Relaxed structures from a DFT study of CF adsorbed on bare Rh(111)

They can include metastable forms and reference structures, such as a clean host or a free molecule. Learned potentials proposed many of the starting structures, and made any amorphous part.

A slab (CFRh64), relaxed in r2SCAN+rVV10 with the first 32 atoms held:
66
Lattice="10.7142 0 0 -5.3571 9.2788 0 0 0 23" pbc="T T F"
Rh 0 1.546 5
Rh 2.679 1.546 5
Rh 5.357 1.546 5
Rh 8.036 1.546 5
Rh -1.339 3.866 5
Rh 1.339 3.866 5
Rh 4.018 3.866 5
Rh 6.696 3.866 5
Rh -2.679 6.186 5
Rh 0 6.186 5
Rh 2.679 6.186 5
Rh 5.357 6.186 5
Rh -4.018 8.506 5
Rh -1.339 8.506 5
Rh 1.339 8.506 5
Rh 4.018 8.506 5
Rh 1.339 0.773 7.187
Rh 4.018 0.773 7.187
Rh 6.696 0.773 7.187
Rh 9.375 0.773 7.187
Rh 0 3.093 7.187
Rh 2.679 3.093 7.187
Rh 5.357 3.093 7.187
Rh 8.036 3.093 7.187
Rh -1.339 5.413 7.187
Rh 1.339 5.413 7.187
Rh 4.018 5.413 7.187
Rh 6.696 5.413 7.187
Rh -2.679 7.732 7.187
Rh 0 7.732 7.187
Rh 2.679 7.732 7.187
Rh 5.357 7.732 7.187
Rh 2.672 0 9.339
Rh 10.713 0 9.338
Rh -1.338 2.325 9.338
Rh 1.336 2.315 9.324
Rh 4.008 2.324 9.336
Rh 6.69 2.322 9.327
Rh -2.677 4.642 9.336
Rh 0.003 4.646 9.346
Rh 2.669 4.644 9.342
Rh 5.348 4.644 9.337
Rh -4.022 6.964 9.339
Rh -1.35 6.965 9.321
Rh 1.335 6.952 9.346
Rh 4.019 6.963 9.325
Rh -0.002 9.275 9.336
Rh 2.674 9.274 9.338
Rh 5.349 1.548 11.485
Rh 8.035 1.546 11.486
Rh -0.003 1.56 11.487
Rh 2.667 1.56 11.489
Rh -1.387 3.85 11.497
Rh 4.051 3.846 11.5
Rh 6.69 3.871 11.484
Rh -2.677 6.187 11.488
Rh 5.338 6.187 11.489
Rh -4.025 8.508 11.494
Rh -1.34 8.503 11.488
Rh 4.004 8.501 11.487
Rh 1.328 8.554 11.497
Rh 1.338 3.843 11.601
Rh -0.04 6.208 11.613
Rh 2.697 6.197 11.601
C 1.326 5.419 12.781
F 1.328 5.418 14.099

A slab (CFRh64), relaxed in rev-vdW-DF2 with the first 32 atoms held:
66
Lattice="10.7806 0 0 -5.3903 9.3363 0 0 0 23.1426" pbc="T T F"
Rh 0 1.556 5.031
Rh 2.696 1.556 5.031
Rh 5.39 1.556 5.031
Rh 8.086 1.556 5.031
Rh -1.347 3.89 5.031
Rh 1.347 3.89 5.031
Rh 4.043 3.89 5.031
Rh 6.737 3.89 5.031
Rh -2.696 6.224 5.031
Rh 0 6.224 5.031
Rh 2.696 6.224 5.031
Rh 5.39 6.224 5.031
Rh -4.043 8.559 5.031
Rh -1.347 8.559 5.031
Rh 1.347 8.559 5.031
Rh 4.043 8.559 5.031
Rh 1.347 0.778 7.232
Rh 4.043 0.778 7.232
Rh 6.737 0.778 7.232
Rh 9.433 0.778 7.232
Rh 0 3.112 7.232
Rh 2.696 3.112 7.232
Rh 5.39 3.112 7.232
Rh 8.086 3.112 7.232
Rh -1.347 5.447 7.232
Rh 1.347 5.447 7.232
Rh 4.043 5.447 7.232
Rh 6.738 5.447 7.232
Rh -2.696 7.78 7.232
Rh 0 7.78 7.232
Rh 2.696 7.78 7.232
Rh 5.39 7.78 7.232
Rh -0.002 0.003 9.396
Rh 2.7 0.005 9.4
Rh 5.38 0.005 9.394
Rh 8.079 0.004 9.395
Rh 1.35 2.34 9.395
Rh 4.037 2.338 9.396
Rh 6.727 2.34 9.394
Rh 9.428 2.337 9.4
Rh -0.001 4.669 9.394
Rh 2.69 4.662 9.395
Rh 5.388 4.661 9.4
Rh 8.079 4.67 9.393
Rh -1.352 7.008 9.395
Rh 1.343 7.005 9.4
Rh 4.039 7.002 9.397
Rh 6.731 7.006 9.397
Rh 2.648 1.54 11.648
Rh 5.432 1.533 11.647
Rh -0.006 1.556 11.567
Rh 8.08 1.56 11.568
Rh -1.357 3.893 11.561
Rh 1.3 3.918 11.559
Rh 4.033 3.94 11.647
Rh 6.767 3.913 11.56
Rh -2.703 6.229 11.559
Rh -0.007 6.23 11.561
Rh 2.692 6.229 11.567
Rh 5.381 6.23 11.567
Rh -1.353 8.522 11.56
Rh -4.052 8.564 11.567
Rh 1.342 8.561 11.568
Rh 4.036 8.563 11.56
C 4.043 2.333 12.801
F 4.041 2.335 14.132

A slab (CFRh64), relaxed in vdW-DF2 with the first 32 atoms held:
66
Lattice="11.1738 0 0 -5.5869 9.6768 0 0 0 23.9867" pbc="T T F"
Rh 0 1.612 5.214
Rh 2.794 1.612 5.214
Rh 5.587 1.612 5.214
Rh 8.381 1.612 5.214
Rh -1.396 4.032 5.214
Rh 1.396 4.032 5.214
Rh 4.19 4.032 5.214
Rh 6.983 4.032 5.214
Rh -2.794 6.451 5.214
Rh 0 6.451 5.214
Rh 2.794 6.451 5.214
Rh 5.587 6.451 5.214
Rh -4.19 8.871 5.214
Rh -1.396 8.871 5.214
Rh 1.396 8.871 5.214
Rh 4.19 8.871 5.214
Rh 1.396 0.806 7.495
Rh 4.19 0.806 7.495
Rh 6.983 0.806 7.495
Rh 9.777 0.806 7.495
Rh 0 3.226 7.495
Rh 2.794 3.226 7.495
Rh 5.587 3.226 7.495
Rh 8.381 3.226 7.495
Rh -1.396 5.645 7.495
Rh 1.396 5.645 7.495
Rh 4.19 5.645 7.495
Rh 6.983 5.645 7.495
Rh -2.794 8.064 7.495
Rh 0 8.064 7.495
Rh 2.794 8.064 7.495
Rh 5.587 8.064 7.495
Rh -0.001 0.004 9.735
Rh 2.799 0.006 9.739
Rh 5.575 0.006 9.733
Rh 8.372 0.005 9.734
Rh 1.4 2.426 9.733
Rh 4.184 2.423 9.735
Rh 6.972 2.426 9.733
Rh 9.773 2.421 9.74
Rh -0.001 4.839 9.73
Rh 2.789 4.832 9.733
Rh 5.585 4.83 9.739
Rh 8.374 4.84 9.73
Rh -1.401 7.263 9.731
Rh 1.393 7.261 9.74
Rh 4.186 7.256 9.736
Rh 6.976 7.263 9.737
Rh -0.002 1.612 11.99
Rh 8.375 1.617 11.99
Rh -1.407 4.034 11.98
Rh 1.34 4.066 11.976
Rh 7.022 4.06 11.977
Rh -2.802 6.456 11.979
Rh -0.007 6.459 11.98
Rh 2.793 6.453 11.99
Rh 5.576 6.456 11.988
Rh -1.402 8.822 11.977
Rh -4.199 8.878 11.988
Rh 1.391 8.873 11.99
Rh 4.183 8.875 11.979
Rh 2.74 1.595 12.086
Rh 5.636 1.585 12.088
Rh 4.179 4.088 12.085
C 4.19 2.418 13.209
F 4.188 2.421 14.569

A slab (CFRh64), relaxed in RPBE with the first 32 atoms held:
66
Lattice="10.8985 0 0 -5.4492 9.4384 0 0 0 23.3956" pbc="T T F"
Rh 0 1.573 5.086
Rh 2.725 1.573 5.086
Rh 5.449 1.573 5.086
Rh 8.174 1.573 5.086
Rh -1.362 3.933 5.086
Rh 1.362 3.933 5.086
Rh 4.087 3.933 5.086
Rh 6.811 3.933 5.086
Rh -2.725 6.292 5.086
Rh 0 6.292 5.086
Rh 2.725 6.292 5.086
Rh 5.449 6.292 5.086
Rh -4.087 8.652 5.086
Rh -1.362 8.652 5.086
Rh 1.362 8.652 5.086
Rh 4.087 8.652 5.086
Rh 1.362 0.786 7.311
Rh 4.087 0.786 7.311
Rh 6.811 0.786 7.311
Rh 9.536 0.786 7.311
Rh 0 3.146 7.311
Rh 2.725 3.146 7.311
Rh 5.449 3.146 7.311
Rh 8.174 3.146 7.311
Rh -1.362 5.506 7.311
Rh 1.362 5.506 7.311
Rh 4.087 5.506 7.311
Rh 6.811 5.506 7.311
Rh -2.725 7.865 7.311
Rh 0 7.865 7.311
Rh 2.725 7.865 7.311
Rh 5.449 7.865 7.311
Rh -0.003 0.004 9.496
Rh 2.729 0.006 9.5
Rh 5.438 0.006 9.494
Rh 8.166 0.005 9.495
Rh 1.365 2.366 9.495
Rh 4.08 2.364 9.495
Rh 6.8 2.366 9.494
Rh 9.531 2.362 9.5
Rh -0.001 4.72 9.493
Rh 2.719 4.713 9.495
Rh 5.446 4.712 9.5
Rh 8.166 4.721 9.493
Rh -1.368 7.085 9.494
Rh 1.357 7.082 9.5
Rh 4.082 7.078 9.497
Rh 6.803 7.084 9.497
Rh -0.005 1.573 11.69
Rh 8.165 1.577 11.691
Rh -1.373 3.937 11.683
Rh 1.31 3.964 11.68
Rh 6.843 3.958 11.681
Rh -2.734 6.298 11.681
Rh -0.009 6.299 11.683
Rh 2.722 6.297 11.69
Rh 5.437 6.299 11.689
Rh -1.369 8.611 11.681
Rh -4.098 8.66 11.689
Rh 1.355 8.657 11.691
Rh 4.078 8.658 11.683
Rh 2.681 1.562 11.783
Rh 5.483 1.554 11.783
Rh 4.076 3.977 11.782
C 4.085 2.36 12.935
F 4.083 2.362 14.279
